Relaxed point defects in Hg2InAgS4 (I-4)

Each is one defect in a periodic cell, named by the atoms that it adds and removes. Nearby atoms may have rearranged, and its site needn't be the most stable one. Unless it was free, the lattice is the bulk crystal's, which may come from another functional.

Hg in place of one S atom (Ag6Hg13In6S23, charge -2), loosely relaxed in r2SCAN+rVV10:
48
Lattice="2.9121 -8.7364 -5.8713 2.9121 8.7364 -5.8713 8.7364 -2.9121 5.8713" pbc="T T T"
Hg 5.821 -3.203 -9.004
Hg 5.863 2.904 -8.672
Ag 8.713 0.004 -8.641
S 4.189 1.203 -7.714
S 7.156 -1.633 -7.525
S 4.372 -4.558 -7.394
In 5.625 -0.171 -6.167
Hg 3.174 2.901 -6.122
In 5.844 -5.896 -5.912
Hg 8.771 -2.757 -5.839
In 11.539 -0.013 -5.825
Hg 7.365 1.612 -5.356
Hg 9.323 3.268 -4.785
S 7.278 -4.442 -4.525
S 4.368 -1.558 -4.521
S 4.647 4.213 -4.468
S 4.467 -7.269 -4.386
S 13.068 -4.429 -4.412
S 9.91 -1.117 -4.348
Ag 11.261 -2.956 -3.346
Hg 8.63 -5.998 -2.989
Ag 5.811 -3.026 -3.015
Hg 2.898 -0.075 -2.998
Ag 5.957 2.774 -2.915
Ag 11.752 2.755 -2.838
Hg 8.724 5.917 -2.826
Hg 7.766 0.714 -2.64
S 10.17 -4.393 -1.557
S 7.317 -1.71 -1.459
S 4.361 1.4 -1.454
S 10.201 1.41 -1.459
S 7.271 -7.284 -1.381
S 4.469 -4.421 -1.422
S 1.583 -1.563 -1.362
S 7.325 4.346 -1.403
S 10.199 -10.087 -1.326
Hg 11.579 -5.94 -0.087
In 8.968 -2.823 -0.07
In 8.828 2.879 -0.057
In 3.095 -2.984 -0.029
Hg 5.905 -0.159 -0.008
Hg 0.067 -0.012 0.031
S 10.161 -7.379 1.448
S 10.393 -1.354 1.355
S 7.371 1.456 1.383
S 4.322 -1.472 1.518
S 8.013 -3.771 2
Ag 8.716 -0.145 2.817

Hg in place of one S atom (Ag6Hg13In6S23, charge +1, atomic moments summing to 0.6 μB), relaxed in r2SCAN+rVV10:
48
Lattice="2.9121 -8.7364 -5.8713 2.9121 8.7364 -5.8713 8.7364 -2.9121 5.8713" pbc="T T T"
Hg 5.794 -2.97 -8.87
Hg 5.736 2.79 -8.87
Ag 8.733 -0.029 -8.81
S 4.242 1.315 -7.472
S 7.216 -1.439 -7.419
S 4.408 -4.46 -7.346
In 5.78 0.021 -5.98
In 5.821 -5.867 -5.889
Hg 2.929 -2.957 -5.903
Hg 8.585 -2.936 -5.921
Hg 14.547 -2.905 -5.866
In 11.611 0.029 -5.859
Hg 3.012 2.806 -5.842
S 4.445 -1.485 -4.477
S 10.106 -1.388 -4.492
S 4.436 -7.286 -4.424
S 7.215 -4.447 -4.414
S 13.053 -4.387 -4.411
S 4.481 4.344 -4.439
Hg 7.328 1.628 -4.22
Ag 11.464 -2.962 -3.113
Hg 8.775 -5.851 -2.965
Ag 5.785 -2.969 -2.959
Hg 2.94 -0.097 -3.015
Hg 9.009 -0.122 -2.617
Ag 5.627 3.214 -2.583
S 7.258 -7.326 -1.47
S 4.253 -4.36 -1.502
S 10.167 -4.342 -1.454
S 7.299 -1.583 -1.472
S 4.333 1.446 -1.483
S 10.146 -10.116 -1.416
S 1.494 -1.487 -1.435
S 10.3 1.563 -1.352
S 7.386 4.394 -1.392
Hg 6.105 -5.444 -0.263
In 2.923 -2.892 0
In 8.802 -2.904 0.022
Hg 5.865 0 -0.026
In 8.747 2.903 0.029
S 10.136 -7.306 1.437
S 4.334 -1.463 1.428
S 7.358 1.439 1.448
S 7.404 -4.309 1.529
S 10.158 -1.467 1.487
Hg 5.832 -2.83 2.921
Ag 8.82 -5.831 2.954
Ag 8.728 -0.027 2.972

Hg in place of one S atom (Ag6Hg13In6S23, charge -1, atomic moments summing to 0.7 μB), loosely relaxed in r2SCAN+rVV10:
48
Lattice="2.9121 -8.7364 -5.8713 2.9121 8.7364 -5.8713 8.7364 -2.9121 5.8713" pbc="T T T"
Hg 5.843 -3.223 -9.003
Ag 8.734 0.034 -8.667
S 4.166 1.257 -7.759
S 7.17 -1.609 -7.552
S 4.375 -4.538 -7.39
In 5.541 -0.215 -6.253
In 5.877 -5.901 -5.964
Hg 3.197 2.829 -6.043
Hg 8.694 -2.817 -5.866
In 11.548 -0.02 -5.803
Hg 2.98 8.7 -5.82
Hg 7.241 1.613 -5.374
Hg 9.297 3.144 -4.728
S 7.234 -4.444 -4.497
S 4.381 -1.576 -4.523
S 4.492 -7.267 -4.424
S 13.086 -4.427 -4.375
S 9.918 -1.196 -4.374
S 4.674 4.177 -4.432
Ag 11.27 -3 -3.318
Hg 2.909 -0.077 -3.042
Hg 8.559 -5.971 -2.919
Hg 2.991 -5.81 -2.871
Ag 5.779 -3.053 -2.939
Ag 6.118 2.706 -2.906
Hg 8.24 0.66 -2.845
Ag 11.735 2.833 -2.846
Hg 8.689 5.948 -2.794
S 7.318 -1.528 -1.577
S 10.126 -4.38 -1.541
S 4.417 1.416 -1.536
S 1.603 -1.548 -1.376
S 10.261 1.494 -1.355
S 7.335 4.325 -1.388
S 10.192 -10.095 -1.309
S 7.21 -7.269 -1.283
S 4.492 -4.494 -1.329
Hg 11.562 -5.932 -0.087
In 8.897 -2.755 -0.14
In 3.072 -2.996 -0.014
Hg 5.89 -0.109 -0.003
In 8.786 2.889 0.038
S 10.324 -1.363 1.361
S 10.14 -7.353 1.47
S 4.322 -1.464 1.5
S 7.32 1.463 1.45
S 7.898 -3.776 1.887
Ag 8.704 -0.128 2.858

Hg in place of one In atom (Ag6Hg13In5S24, charge -1), loosely relaxed in r2SCAN+rVV10:
48
Lattice="2.9121 -8.7364 -5.8713 2.9121 8.7364 -5.8713 8.7364 -2.9121 5.8713" pbc="T T T"
Hg 5.813 0.01 -11.697
Hg 5.88 -2.908 -8.768
Hg 5.766 2.912 -8.756
S 7.312 -1.4 -7.395
S 4.319 1.397 -7.399
S 4.375 -4.416 -7.336
In 5.805 -5.813 -5.881
Hg 8.694 -2.881 -5.931
Hg 5.816 0.01 -5.861
In 11.628 -0.005 -5.882
Hg 2.964 2.885 -5.908
In 5.829 5.807 -5.871
Hg 2.933 -2.884 -5.825
Hg 8.721 2.898 -5.811
S 4.409 -7.226 -4.41
S 7.238 -4.401 -4.438
S 13.057 -4.422 -4.405
S 4.404 -1.495 -4.354
S 10.23 -1.445 -4.441
S 7.255 1.485 -4.357
S 4.432 4.373 -4.419
Ag 5.85 -8.73 -2.991
Ag 11.612 -2.94 -2.973
Hg 2.893 -0.069 -2.958
Hg 8.75 0.041 -2.969
Hg 8.724 -5.823 -2.924
Ag 5.853 -2.935 -2.917
Ag 5.82 2.907 -2.896
Hg 8.741 5.804 -2.93
S 10.166 -10.143 -1.452
S 7.287 -7.333 -1.46
S 10.161 -4.322 -1.451
S 7.329 -1.504 -1.469
S 4.302 1.5 -1.461
S 4.354 -4.327 -1.45
S 1.452 -1.523 -1.419
S 10.182 1.51 -1.438
S 7.319 4.307 -1.438
In 8.757 -2.886 -0.003
Hg 5.827 0.013 -0.041
In 8.749 2.902 0.004
S 10.125 -7.315 1.426
S 7.365 -4.327 1.447
S 4.346 -1.494 1.427
S 7.324 1.478 1.447
S 10.151 -1.466 1.461
Ag 8.743 -5.839 2.928
Ag 8.73 0.001 2.936

In in place of one S atom (Ag6Hg12In7S23, charge +1), loosely relaxed in r2SCAN+rVV10:
48
Lattice="2.9121 -8.7364 -5.8713 2.9121 8.7364 -5.8713 8.7364 -2.9121 5.8713" pbc="T T T"
Hg 5.745 2.611 -9.065
Hg 5.752 -3.238 -8.987
Ag 8.838 -0.041 -8.595
S 7.228 -1.706 -7.598
S 4.274 1.247 -7.528
S 4.357 -4.56 -7.329
In 5.784 -0.172 -6.19
In 5.865 -5.92 -5.913
Hg 2.996 -2.957 -5.867
Hg 8.676 -3.023 -5.931
Hg 3.06 2.73 -5.888
In 5.768 5.84 -5.845
Hg 2.907 8.59 -5.777
In 8.279 0.708 -5.358
S 4.494 -1.444 -4.488
S 9.965 -1.214 -4.547
S 4.566 -7.421 -4.421
S 7.111 -4.381 -4.408
S 4.589 4.186 -4.434
S 13.012 -4.313 -4.185
Hg 8.703 -5.735 -3.033
Ag 11.194 -2.825 -3.038
Hg 2.979 -0.084 -2.926
Ag 11.638 2.736 -2.875
Ag 5.852 -2.805 -2.794
Ag 5.927 2.884 -2.795
Hg 8.722 5.859 -2.822
Hg 8.245 1.224 -2.722
S 4.135 -4.318 -1.625
S 7.511 -1.411 -1.566
S 1.455 -1.539 -1.471
S 10.248 -10.188 -1.397
S 10.128 -4.409 -1.41
S 4.432 1.409 -1.448
S 7.417 4.257 -1.344
S 7.198 -7.231 -1.2
S 10.303 1.537 -1.146
Hg 5.928 -4.73 -0.135
In 8.791 -8.777 -0.019
In 8.85 -2.789 -0.032
Hg 5.925 -0.207 -0.041
In 8.814 2.915 0.237
S 10.17 -7.334 1.449
S 4.336 -1.523 1.479
S 10.236 -1.488 1.515
S 7.254 1.444 1.505
S 7.522 -4.265 1.565
Ag 8.694 -0.061 2.87

In in place of one S atom (Ag6Hg12In7S23, charge +3), loosely relaxed in r2SCAN+rVV10:
48
Lattice="2.9121 -8.7364 -5.8713 2.9121 8.7364 -5.8713 8.7364 -2.9121 5.8713" pbc="T T T"
Hg 5.825 -0.058 -11.652
Hg 5.683 -3.039 -9.031
Hg 5.818 2.55 -9.002
Ag 8.862 -0.03 -8.511
S 4.237 1.304 -7.481
S 7.185 -1.555 -7.438
S 4.448 -4.461 -7.33
In 5.623 -0.138 -6.067
Hg 8.617 -3.179 -5.99
In 5.843 -5.905 -5.895
Hg 3.019 -2.938 -5.901
Hg 3.077 2.835 -5.812
In 8.327 0.676 -5.59
S 9.959 -1.169 -4.582
S 4.602 -7.446 -4.409
S 7.152 -4.423 -4.381
S 12.932 -4.32 -4.363
S 4.384 -1.38 -4.393
S 4.505 4.355 -4.444
Hg 8.851 -5.742 -3.089
Ag 11.264 -2.842 -3.099
Ag 5.695 -2.95 -2.975
Hg 2.831 0.049 -2.909
Ag 5.667 3.205 -2.632
Hg 8.977 -0.25 -2.218
S 4.09 -4.346 -1.591
S 1.418 -1.483 -1.475
S 4.394 1.465 -1.498
S 7.447 4.358 -1.48
S 10.254 -10.128 -1.391
S 10.174 -4.374 -1.428
S 7.224 -1.706 -1.396
S 10.312 1.576 -1.405
S 7.314 -7.174 -1.263
Hg 5.84 -4.819 -0.082
In 8.868 -8.679 0.002
In 2.861 -2.825 -0.023
Hg 5.797 -0.002 0.024
In 8.754 2.9 0.02
In 8.825 -2.97 0.085
S 10.152 -1.417 1.436
S 7.359 1.42 1.438
S 10.308 -7.35 1.465
S 4.291 -1.464 1.468
S 7.435 -4.358 1.631
Ag 8.918 -5.946 2.9
Hg 5.87 -2.706 2.954
Ag 8.759 0.005 2.972

In in place of one S atom (Ag6Hg12In7S23, charge -1), loosely relaxed in r2SCAN+rVV10:
48
Lattice="2.9121 -8.7364 -5.8713 2.9121 8.7364 -5.8713 8.7364 -2.9121 5.8713" pbc="T T T"
Hg 5.923 -3.115 -8.952
Ag 8.759 0.023 -8.75
Hg 5.897 2.962 -8.58
S 4.256 1.28 -7.662
S 4.436 -4.574 -7.456
S 7.181 -1.47 -7.462
In 5.619 -0.087 -6.049
In 5.829 -5.93 -5.927
In 11.46 0.013 -5.862
Hg 3.102 2.665 -5.904
Hg 8.71 -2.714 -5.835
Hg 8.556 3.206 -5.696
S 7.327 -4.495 -4.579
S 4.305 -1.661 -4.627
S 4.678 4.182 -4.457
S 4.439 -7.226 -4.377
In 6.91 1.597 -4.403
S 13.121 -4.372 -4.331
S 9.899 -1.11 -4.33
Ag 11.329 -2.878 -3.337
Ag 6.098 -2.765 -3.229
Hg 2.974 -0.285 -3.009
Hg 8.692 -5.911 -2.91
Ag 11.814 2.81 -2.862
Hg 8.323 0.624 -2.376
Ag 5.712 3.239 -2.368
S 4.407 -4.013 -1.72
S 10.26 -4.367 -1.564
S 4.364 1.358 -1.493
S 10.08 -10.088 -1.408
S 7.207 -7.22 -1.413
S 7.385 -1.663 -1.396
S 1.471 -1.464 -1.321
S 7.502 4.499 -1.32
S 10.415 1.544 -1.201
Hg 11.516 -6.125 -0.14
In 8.944 -2.961 -0.01
In 3.011 -2.908 -0.03
Hg 5.884 -0.142 0
Hg 11.596 -11.513 0.052
In 8.839 2.944 0.075
S 10.114 -7.453 1.446
S 7.336 1.477 1.394
S 7.629 -4.359 1.513
S 4.334 -1.506 1.528
S 10.264 -1.518 1.504
Hg 6.027 -2.958 2.78
Ag 8.637 -0.102 2.844

In in place of one S atom (Ag6Hg12In7S23, charge -3), loosely relaxed in r2SCAN+rVV10:
48
Lattice="2.9121 -8.7364 -5.8713 2.9121 8.7364 -5.8713 8.7364 -2.9121 5.8713" pbc="T T T"
Ag 8.741 -0.074 -8.79
Hg 5.782 2.96 -8.659
Hg 5.72 -2.899 -8.622
S 4.44 1.259 -7.356
S 4.256 -4.477 -7.276
S 7.178 -1.363 -7.306
Hg 8.758 -2.804 -5.948
In 5.692 -5.815 -5.757
In 5.958 0.115 -5.575
Hg 8.769 2.464 -5.643
S 10.572 -1.676 -4.555
S 4.255 4.612 -4.584
S 13.089 -4.472 -4.483
S 7.183 -4.316 -4.461
S 4.399 -1.579 -4.413
S 4.355 -7.294 -4.327
Hg 8.665 -0.095 -3.726
In 6.929 1.975 -3.726
Hg 8.673 -5.758 -2.999
Hg 2.985 -0.017 -3.022
Ag 11.75 -3.091 -2.858
Ag 5.894 -2.837 -2.761
Ag 11.578 2.851 -2.846
Ag 5.113 3.546 -2.533
S 10.319 -10.229 -1.583
S 7.45 -7.439 -1.57
S 10.079 1.351 -1.561
S 10.125 -4.323 -1.455
S 1.542 -1.526 -1.514
S 7.478 -1.429 -1.473
S 4.423 -4.35 -1.442
S 7.351 4.352 -1.45
S 4.219 1.529 -1.323
Hg 11.767 0.025 -0.265
In 8.872 -8.855 -0.138
In 3.012 -2.909 -0.067
Hg 5.928 -0.038 -0.077
In 8.822 2.84 -0.108
In 8.8 -2.808 0.031
Hg 0.064 -0.068 -0.014
Hg 11.511 -5.804 0.092
S 7.519 -4.326 1.42
S 4.368 -1.473 1.429
S 10.307 -1.398 1.402
S 7.331 1.555 1.401
S 10.078 -7.401 1.458
Hg 5.899 -3.029 2.809
Ag 8.754 0.009 2.755

In in place of one S atom (Ag6Hg12In7S23, charge +2, atomic moments summing to 0.7 μB), loosely relaxed in r2SCAN+rVV10:
48
Lattice="2.9121 -8.7364 -5.8713 2.9121 8.7364 -5.8713 8.7364 -2.9121 5.8713" pbc="T T T"
Hg 5.796 2.619 -9.072
Hg 5.804 -3.159 -9.001
Ag 8.775 -0.009 -8.475
S 4.297 1.339 -7.475
S 7.206 -1.638 -7.412
S 4.415 -4.474 -7.316
In 5.648 -0.164 -6.109
In 5.865 -5.89 -5.904
Hg 8.787 -3.117 -5.879
Hg 2.973 -2.937 -5.878
Hg 2.967 2.889 -5.933
In 5.791 5.842 -5.835
Hg 2.944 8.634 -5.794
In 8.381 0.565 -5.456
S 10.067 -1.241 -4.563
S 4.599 -7.423 -4.412
S 7.152 -4.382 -4.398
S 4.429 -1.423 -4.412
S 4.573 4.2 -4.43
S 13.028 -4.358 -4.289
Hg 8.793 -5.726 -3.063
Ag 11.345 -2.849 -3.039
Ag 5.788 -2.889 -2.862
Hg 2.879 -0.029 -2.906
Ag 11.672 2.753 -2.878
Ag 5.886 2.862 -2.756
Hg 7.94 0.793 -2.679
S 4.132 -4.351 -1.585
S 1.449 -1.562 -1.459
S 7.316 -1.492 -1.464
S 7.441 4.26 -1.464
S 10.308 -10.169 -1.436
S 10.154 -4.358 -1.426
S 4.399 1.402 -1.438
S 10.146 1.461 -1.415
S 7.281 -7.202 -1.211
Hg 5.96 -4.77 -0.145
In 8.879 -8.761 -0.039
In 8.871 -2.772 -0.023
Hg 5.8 -0.159 0.102
In 8.827 2.89 0.098
S 10.212 -7.326 1.462
S 10.232 -1.418 1.484
S 7.307 1.453 1.461
S 7.55 -4.267 1.552
S 4.254 -1.51 1.572
Ag 8.753 0.027 2.907
Hg 5.887 -2.835 2.99

In in place of one S atom (Ag6Hg12In7S23, charge -2, atomic moments summing to 0.6 μB), loosely relaxed in r2SCAN+rVV10:
48
Lattice="2.9121 -8.7364 -5.8713 2.9121 8.7364 -5.8713 8.7364 -2.9121 5.8713" pbc="T T T"
Hg 5.788 -2.966 -8.869
Ag 8.758 -0.003 -8.769
Hg 5.838 2.932 -8.599
S 4.25 1.269 -7.569
S 4.406 -4.548 -7.411
S 7.174 -1.433 -7.429
In 5.796 -5.917 -5.885
Hg 8.699 -2.721 -5.865
In 5.704 -0.016 -5.934
In 11.54 -0.02 -5.898
Hg 3.158 2.75 -5.843
Hg 8.563 3.022 -5.701
S 7.302 -4.474 -4.557
S 4.323 -1.641 -4.59
S 4.401 -7.247 -4.361
S 13.068 -4.364 -4.425
S 10.082 -1.264 -4.371
S 4.531 4.385 -4.413
In 6.845 1.705 -4.194
Ag 11.419 -2.96 -3.191
Ag 6.025 -2.834 -3.154
Hg 3.006 -0.195 -3.013
Hg 8.698 -5.914 -2.945
Ag 11.761 2.825 -2.877
Hg 8.587 0.412 -2.71
Ag 5.613 3.314 -2.399
S 4.369 -4.078 -1.667
S 10.133 -10.105 -1.471
S 10.217 -4.394 -1.524
S 4.341 1.406 -1.451
S 7.256 -7.276 -1.44
S 7.402 -1.667 -1.425
S 1.487 -1.458 -1.394
S 7.472 4.481 -1.344
S 10.433 1.512 -1.227
Hg 11.539 -6.064 -0.079
Hg 5.932 -0.133 -0.059
Hg 11.627 -11.554 0.002
In 8.905 -2.954 0.004
In 2.975 -2.893 -0.034
In 8.824 2.893 -0.012
S 7.349 1.475 1.376
S 10.106 -7.44 1.453
S 7.59 -4.352 1.499
S 4.344 -1.479 1.478
S 10.27 -1.502 1.474
Hg 5.969 -2.968 2.776
Ag 8.698 -0.074 2.821

In in place of one Ag atom (Ag5Hg12In7S24, charge +2), relaxed in r2SCAN+rVV10:
48
Lattice="2.9121 -8.7364 -5.8713 2.9121 8.7364 -5.8713 8.7364 -2.9121 5.8713" pbc="T T T"
Hg 5.704 -2.819 -8.69
S 4.35 -4.452 -7.353
S 4.394 1.409 -7.358
S 7.255 -1.336 -7.341
Hg 2.931 -8.705 -5.88
In 5.822 -5.783 -5.898
In 5.781 0.017 -5.876
In 11.632 0.014 -5.868
Hg 8.611 -2.829 -5.794
S 4.457 -7.25 -4.465
S 13.059 -4.395 -4.469
S 7.253 -4.436 -4.422
S 4.461 -1.478 -4.431
S 10.23 -1.442 -4.432
S 7.249 1.437 -4.371
S 4.425 4.398 -4.373
Hg 2.845 -0.126 -3.056
Ag 5.821 -8.708 -2.966
Hg 2.92 -5.838 -2.997
Ag 5.828 -2.983 -2.953
Ag 11.669 -2.919 -2.981
In 5.83 2.908 -2.942
Hg 8.737 -5.821 -2.846
Hg 8.849 -0.085 -2.798
S 4.339 -4.353 -1.469
S 10.196 -4.285 -1.46
S 7.283 -1.562 -1.477
S 4.354 1.492 -1.517
S 7.282 4.315 -1.483
S 10.119 -10.171 -1.433
S 7.265 -7.347 -1.446
S 1.504 -1.517 -1.421
S 10.224 1.528 -1.435
Hg 11.623 -5.829 -0.008
Hg 5.91 -5.728 -0.042
In 2.97 -2.917 -0.022
In 8.746 -2.921 0.004
Hg 11.614 -0.1 -0.026
Hg 5.932 -0.04 0.039
In 8.739 2.866 0.014
S 10.137 -7.306 1.446
S 4.304 -1.436 1.428
S 7.375 -4.356 1.495
S 10.106 -1.467 1.49
S 7.314 1.497 1.477
Hg 5.862 -2.835 2.834
Ag 8.799 -5.824 2.954
Ag 8.655 -0.029 2.966

In in place of one Hg atom (Ag6Hg11In7S24, charge +1), loosely relaxed in r2SCAN+rVV10:
48
Lattice="2.9121 -8.7364 -5.8713 2.9121 8.7364 -5.8713 8.7364 -2.9121 5.8713" pbc="T T T"
Hg 5.826 -2.93 -8.79
In 5.824 2.906 -8.805
S 4.435 1.46 -7.374
S 4.374 -4.446 -7.328
S 7.268 -1.405 -7.339
In 5.833 -5.792 -5.856
Hg 2.972 -2.865 -5.9
Hg 8.751 -2.913 -5.868
In 5.852 -0.001 -5.885
In 11.648 -0.032 -5.874
In 5.797 5.827 -5.875
Hg 8.793 2.856 -5.834
S 4.368 -7.213 -4.37
S 7.234 -4.384 -4.4
S 13.047 -4.407 -4.397
S 4.426 -1.396 -4.418
S 10.242 -1.426 -4.404
S 7.214 1.445 -4.42
S 4.429 4.375 -4.416
Ag 5.833 -8.738 -2.948
Hg 8.766 -5.825 -2.946
Ag 5.784 -2.932 -2.95
Ag 11.651 -2.902 -2.935
Hg 2.906 0.034 -2.921
Hg 8.693 -0.016 -2.92
Ag 5.809 2.893 -2.912
Hg 8.722 5.815 -2.929
S 10.181 -10.136 -1.469
S 7.332 -7.348 -1.467
S 4.292 -4.383 -1.494
S 10.183 -4.315 -1.452
S 1.472 -1.501 -1.462
S 7.265 -1.538 -1.466
S 10.159 1.523 -1.498
S 7.293 4.306 -1.46
S 4.328 1.511 -1.421
In 8.728 -2.913 -0.02
Hg 5.839 0.005 0.015
Hg 11.597 0.073 0.018
In 8.738 2.914 -0.011
Hg 11.591 5.784 -0.018
S 7.337 -4.346 1.446
S 4.309 -1.494 1.434
S 10.153 -1.487 1.418
S 7.351 1.474 1.449
S 10.209 -7.358 1.487
Ag 8.763 -5.826 2.913
Ag 8.751 -0.022 2.905

Hg in place of one Ag atom (Ag15Hg33In16S64, charge +1), relaxed in r2SCAN+rVV10:
128
Lattice="11.6486 11.6486 0 -11.6486 11.6486 0 0 11.6486 11.7426" pbc="T T T"
In -2.908 2.922 0.003
In 2.913 2.92 0.003
Hg -0.002 5.82 0.002
Hg 5.803 5.835 0.021
In -8.741 8.747 0.001
In -2.907 8.737 0.002
In 2.916 8.732 0.006
In 8.73 8.758 0.006
Hg 5.837 11.642 0.028
Hg -5.853 11.66 0.015
Hg 11.64 11.652 0.003
In -2.919 14.584 0.004
In 2.915 14.554 0.004
Hg 5.837 17.463 0.015
Hg 0.039 11.6 0.053
Hg -0.055 17.525 0.051
S -4.297 13.127 1.443
S 4.302 16 1.449
S -1.511 4.355 1.463
S -4.307 7.31 1.456
S 1.511 7.304 1.456
S -7.331 10.163 1.463
S -1.514 10.17 1.468
S 4.308 10.175 1.461
S -10.123 13.122 1.453
S 1.501 13.146 1.453
S 7.343 13.143 1.462
S -7.332 15.989 1.468
S -1.498 15.981 1.459
S -4.303 18.954 1.453
S 1.518 18.956 1.458
S -1.506 21.826 1.464
Hg 0.009 2.897 2.902
Hg -0.002 8.708 2.949
Ag -2.922 11.633 2.941
Ag 2.903 11.645 2.934
Hg -5.804 14.542 2.935
Hg 5.817 14.555 2.936
Ag -8.744 17.455 2.938
Ag -2.906 17.454 2.934
Ag 2.921 17.466 2.941
Ag 8.733 17.466 2.937
Hg -5.82 20.371 2.941
Hg 0.012 20.387 2.947
Hg 5.833 20.369 2.942
Ag -2.905 23.297 2.943
Ag 2.917 23.275 2.933
Hg 0.006 14.549 2.98
S -1.438 7.213 4.436
S -4.398 10.253 4.42
S 1.421 10.257 4.413
S -7.259 13.049 4.415
S -1.446 13.049 4.419
S 4.381 13.06 4.418
S -10.228 16.067 4.421
S -4.391 16.077 4.42
S 1.438 16.088 4.42
S 7.256 16.082 4.419
S -7.264 18.872 4.422
S -1.428 18.877 4.412
S 4.395 18.878 4.421
S -4.392 21.911 4.42
S 1.436 21.917 4.431
S -1.421 24.717 4.424
Hg 8.687 14.516 5.836
Hg -8.686 14.609 5.831
Hg -2.903 8.752 5.867
Hg 2.915 8.752 5.856
In -5.816 11.661 5.876
In 0 11.66 5.874
In 5.809 11.652 5.87
Hg -2.913 14.564 5.878
Hg 2.903 14.56 5.879
In -11.628 17.482 5.876
In -5.812 17.487 5.874
In 0 17.48 5.875
In 5.823 17.476 5.879
Hg -2.926 20.366 5.852
Hg 2.896 20.362 5.865
In -0.012 23.301 5.872
S -1.4 10.228 7.324
S -4.416 13.085 7.33
S 1.402 13.087 7.331
S -7.205 16.042 7.337
S -1.394 16.043 7.324
S 4.424 16.045 7.324
S -10.251 18.925 7.329
S -4.421 18.917 7.341
S 1.407 18.903 7.333
S 7.242 18.909 7.319
S -7.22 21.861 7.332
S -1.386 21.852 7.316
S 4.422 21.864 7.304
S -4.438 24.736 7.34
S 1.46 24.711 7.322
S -1.434 27.706 7.325
Hg -2.967 23.204 8.745
Ag 0.005 8.752 8.804
Ag -5.801 14.547 8.814
Ag 0.001 14.551 8.808
Ag 5.804 14.554 8.813
Hg -8.698 17.514 8.763
Hg -2.901 17.459 8.806
Hg 2.917 17.454 8.818
Ag -5.83 20.37 8.83
Ag -0.004 20.355 8.805
Ag 5.826 20.373 8.788
Hg -8.737 23.283 8.804
Hg 8.743 23.289 8.82
Hg 0 26.175 8.813
Hg 8.69 17.501 8.866
Hg 2.995 23.23 8.876
S -1.479 13.171 10.293
S -4.342 15.972 10.294
S 1.474 15.965 10.294
S -7.309 18.979 10.308
S -1.481 18.989 10.293
S 4.348 18.995 10.283
S -10.172 21.797 10.296
S -4.356 21.796 10.314
S 1.471 21.777 10.284
S 7.291 21.792 10.285
S -7.312 24.813 10.291
S -1.512 24.76 10.3
S 4.359 24.826 10.298
S -4.364 27.609 10.297
S 1.483 27.657 10.3
S -1.478 30.662 10.283

Ag in place of one Hg atom (Ag17Hg31In16S64, charge -1), relaxed in r2SCAN+rVV10:
128
Lattice="11.6486 11.6486 0 -11.6486 11.6486 0 0 11.6486 11.7426" pbc="T T T"
Hg -0.02 5.789 0.01
In 2.916 8.752 0.004
In 8.742 8.766 0.023
Hg -0.006 11.648 0.002
In -8.74 14.554 0.026
In -2.914 14.567 0.005
Hg -5.826 17.474 0.007
Hg 0.012 17.513 0.019
S -4.305 7.309 1.446
S 1.51 7.31 1.441
S -7.337 10.168 1.444
S -10.125 13.095 1.407
S -4.317 13.13 1.448
S 7.349 13.143 1.435
S -1.515 21.867 1.411
S -1.52 4.344 1.473
S -1.506 10.171 1.459
S 4.321 10.181 1.458
S 1.51 13.138 1.451
S -7.329 16.009 1.46
S -1.505 16.001 1.451
S 4.31 16 1.458
S -4.313 18.955 1.451
S 1.525 18.969 1.473
Hg -5.828 8.731 2.916
Hg 0.013 8.718 2.944
Ag -8.755 11.641 2.909
Ag -2.914 11.641 2.936
Ag 2.907 11.637 2.94
Hg -11.575 14.502 2.855
Hg 5.838 14.539 2.918
Hg -5.832 14.551 2.936
Hg -0.005 14.554 2.945
Ag -8.745 17.462 2.937
Ag -2.907 17.472 2.937
Ag 2.908 17.465 2.944
Ag 8.735 17.461 2.941
Hg -5.809 20.374 2.94
Hg -0.075 20.428 2.853
Ag -2.894 23.289 2.915
S -1.442 7.24 4.426
S -4.397 10.25 4.416
S 1.427 10.257 4.43
S -7.264 13.047 4.415
S -1.439 13.056 4.428
S 4.39 13.062 4.414
S -10.235 16.082 4.41
S -4.393 16.08 4.419
S 1.433 16.073 4.428
S 7.249 16.076 4.418
S -7.264 18.887 4.421
S -1.42 18.887 4.41
S 4.392 18.888 4.419
S -4.39 21.919 4.412
S 1.41 21.896 4.392
S -1.414 24.72 4.393
Hg -8.746 14.57 5.847
Hg -2.917 20.379 5.848
Hg 2.881 20.399 5.848
Hg -2.896 26.194 5.849
In -0.002 5.831 5.872
Hg -2.902 8.76 5.898
In -5.82 11.656 5.871
In -0.002 11.658 5.889
In 5.821 11.659 5.87
Hg 2.896 14.535 5.894
Hg -2.926 14.559 5.894
In -5.824 17.484 5.87
In 0.004 17.489 5.87
In 5.825 17.484 5.87
Hg -8.734 20.388 5.898
In 0.004 23.309 5.852
S -1.413 10.246 7.348
S -4.42 13.072 7.336
S -7.228 16.048 7.317
S -1.39 16.048 7.321
S 4.42 16.052 7.318
S -10.259 18.916 7.335
S -4.42 18.916 7.325
S 1.41 18.91 7.332
S 7.234 18.906 7.328
S -7.226 21.889 7.33
S -1.396 21.873 7.307
S 4.418 21.868 7.311
S -4.415 24.739 7.32
S 1.403 24.737 7.32
S -1.405 27.697 7.322
S 1.415 13.064 7.351
Ag 0.003 14.54 8.816
Ag 5.815 14.547 8.797
Hg -8.733 17.474 8.809
Hg -2.911 17.453 8.806
Hg 2.913 17.456 8.827
Ag -5.832 20.385 8.804
Ag -0.004 20.38 8.801
Ag 5.825 20.378 8.797
Hg -2.911 23.278 8.798
Hg 2.921 23.297 8.801
Ag -0.001 26.202 8.804
Ag 5.823 26.197 8.802
Hg -2.901 29.114 8.829
Ag -0.003 32.042 8.828
Hg -2.859 11.713 8.896
Hg -8.785 23.209 8.89
S -1.442 13.188 10.323
S -4.36 15.977 10.285
S 1.482 15.964 10.3
S -7.303 18.994 10.288
S -1.478 18.99 10.288
S 4.345 19 10.291
S -10.222 21.788 10.338
S -4.351 21.8 10.295
S 1.479 21.798 10.288
S 7.307 21.783 10.27
S -7.321 24.829 10.27
S -1.486 24.815 10.288
S 4.344 24.815 10.298
S -4.354 27.609 10.29
S 1.469 27.624 10.292
S -1.49 30.646 10.302
Ag -0.011 11.656 11.74
In -2.893 14.572 11.713
In -8.76 20.401 11.719
In -2.909 20.394 11.736
Hg -5.868 23.316 11.726
Hg 5.858 23.283 11.735
In 2.909 26.222 11.739
Hg 5.814 29.124 11.739
